Relaxed structures from a DFT study of Ru on Ga's site in GaN (P63mc)

They can include metastable forms, forms that only their symmetry keeps from distorting, and reference structures, such as a clean host or a free molecule. Many lattices were held, and may come from another functional. Learned potentials proposed many of the starting structures, and made any amorphous part.

A supercell with the defect (77 Ga, 78 N and 1 Ru atoms, charge +1), relaxed in r2SCAN:
156
Lattice="11.1438 -2.7574 5.1846 -1.592 -8.2721 10.3692 6.3679 -5.5148 -10.3692" pbc="T T T"
N 7.959 -6.436 -8.416
Ga 6.37 -7.357 -7.776
N 6.368 -7.353 -5.824
N 9.551 -7.353 -5.824
N 12.731 -7.356 -5.824
N 4.78 -4.598 -5.821
Ga 6.369 -9.192 -5.183
Ga 4.777 -6.441 -5.179
Ga 7.959 -6.435 -5.185
Ga 11.139 -6.437 -5.187
N 6.37 -9.191 -3.231
N 9.553 -9.193 -3.232
N 12.737 -9.194 -3.232
N 15.917 -9.194 -3.234
N 4.776 -6.432 -3.23
N 7.959 -6.433 -3.232
N 11.141 -6.435 -3.231
N 3.184 -3.672 -3.239
N 6.368 -3.675 -3.23
Ga 4.781 -10.112 -2.597
Ga 7.96 -10.11 -2.591
Ga 11.139 -10.115 -2.589
Ga 14.327 -10.115 -2.588
Ga 6.368 -7.353 -2.593
Ga 9.542 -7.359 -2.591
Ga 12.702 -7.378 -2.576
Ga 15.951 -7.378 -2.577
Ga 4.776 -4.593 -2.594
Ga 7.954 -4.597 -2.589
N 6.369 -12.869 -0.64
N 4.782 -10.113 -0.639
N 7.962 -10.111 -0.639
N 11.144 -10.111 -0.637
N 14.328 -10.11 -0.636
N 6.368 -7.353 -0.639
N 9.551 -7.353 -0.639
N 12.732 -7.355 -0.635
N 3.185 -7.347 -0.639
N 4.775 -4.593 -0.642
N 7.959 -4.596 -0.639
N 11.14 -4.598 -0.636
N 3.185 -1.838 -0.641
Ga 4.781 -11.952 -0.003
Ga 11.144 -11.951 0.002
Ga 14.328 -11.95 0.003
Ga 7.961 -11.949 -0.002
Ga 3.2 -9.184 -0.037
Ga 6.374 -9.19 -0.003
Ga 9.552 -9.191 0
Ga 12.735 -9.198 0.005
Ga 14.327 -6.454 0
Ga 4.781 -6.429 -0.005
Ga 7.958 -6.434 0.001
Ga 11.138 -6.438 0.009
Ga 3.185 -3.676 -0.001
Ga 6.367 -3.676 -0.001
Ga 9.544 -3.675 0.004
Ga 1.594 -0.92 0
N 3.204 -9.182 1.948
N 9.55 -14.707 1.954
N 4.777 -11.951 1.953
N 7.959 -11.948 1.952
N 11.143 -11.948 1.96
N 14.329 -11.949 1.961
N 6.368 -9.189 1.951
N 9.551 -9.189 1.953
N 12.736 -9.189 1.955
N 1.591 -6.433 1.953
N 4.778 -6.435 1.95
N 7.959 -6.434 1.953
N 11.143 -6.434 1.955
N 3.184 -3.678 1.952
N 6.368 -3.678 1.952
N 9.553 -3.678 1.955
Ga 6.375 -12.874 2.593
Ga 9.548 -12.869 2.586
Ga 12.735 -12.867 2.587
Ga 4.812 -10.127 2.608
Ga 7.966 -10.111 2.592
Ga 11.143 -10.105 2.587
Ga 14.329 -10.106 2.588
Ga 6.372 -7.35 2.594
Ga 9.551 -7.351 2.594
Ga 12.735 -7.351 2.592
Ga 3.189 -7.313 2.607
Ga 1.591 -4.587 2.594
Ga 4.776 -4.591 2.592
Ga 7.96 -4.597 2.592
Ga 11.145 -4.596 2.592
Ga 3.183 -1.839 2.592
Ga 6.364 -1.841 2.586
N 14.333 -15.628 4.546
N 6.368 -12.868 4.545
N 9.547 -12.87 4.545
N 1.592 -10.11 4.518
N 4.781 -10.112 4.549
N 7.96 -10.11 4.545
N 11.143 -10.104 4.545
N 6.368 -7.353 4.546
N 9.552 -7.351 4.547
N 12.738 -7.351 4.544
N 3.184 -7.348 4.548
N 1.592 -4.596 4.545
N 4.775 -4.596 4.545
N 7.96 -4.595 4.546
N 11.147 -4.595 4.544
N 12.736 -12.867 4.564
Ga 12.736 -14.723 5.146
Ga 11.129 -11.94 5.146
Ga 4.781 -11.952 5.192
Ga 7.956 -11.947 5.181
Ga 3.201 -9.181 5.187
Ga 6.375 -9.187 5.19
Ga 9.548 -9.187 5.183
Ga 12.736 -9.186 5.181
Ga 1.592 -6.429 5.193
Ga 4.782 -6.431 5.19
Ga 7.96 -6.433 5.185
Ga 11.145 -6.434 5.183
Ga 3.184 -3.677 5.184
Ga 6.367 -3.683 5.182
Ga 9.554 -3.683 5.181
N 12.735 -14.726 7.134
N 7.958 -11.946 7.136
N 11.125 -11.939 7.133
N 3.182 -9.193 7.131
N 6.367 -9.191 7.14
N 9.548 -9.192 7.137
N 1.593 -6.435 7.14
N 4.777 -6.436 7.14
N 7.957 -6.434 7.139
N 11.142 -6.436 7.136
Ru 12.736 -12.867 7.709
Ga 9.514 -12.883 7.793
Ga 1.593 -10.11 7.78
Ga 4.776 -10.11 7.779
Ga 7.955 -10.108 7.782
Ga 11.138 -10.071 7.793
Ga 0.003 -7.353 7.777
Ga 3.184 -7.352 7.779
Ga 6.368 -7.353 7.783
Ga 9.548 -7.347 7.778
N 4.775 -10.109 9.731
N 7.959 -10.11 9.734
N 11.144 -10.106 9.733
N 3.185 -7.354 9.731
N 6.369 -7.353 9.736
N 9.552 -7.352 9.731
Ga 11.126 -11.939 10.37
Ga 3.183 -9.192 10.371
Ga 6.366 -9.19 10.372
Ga 9.547 -9.187 10.374
N 11.148 -11.951 12.314
N 6.368 -9.192 12.33
N 9.554 -9.193 12.324
Ga 7.963 -10.114 12.957
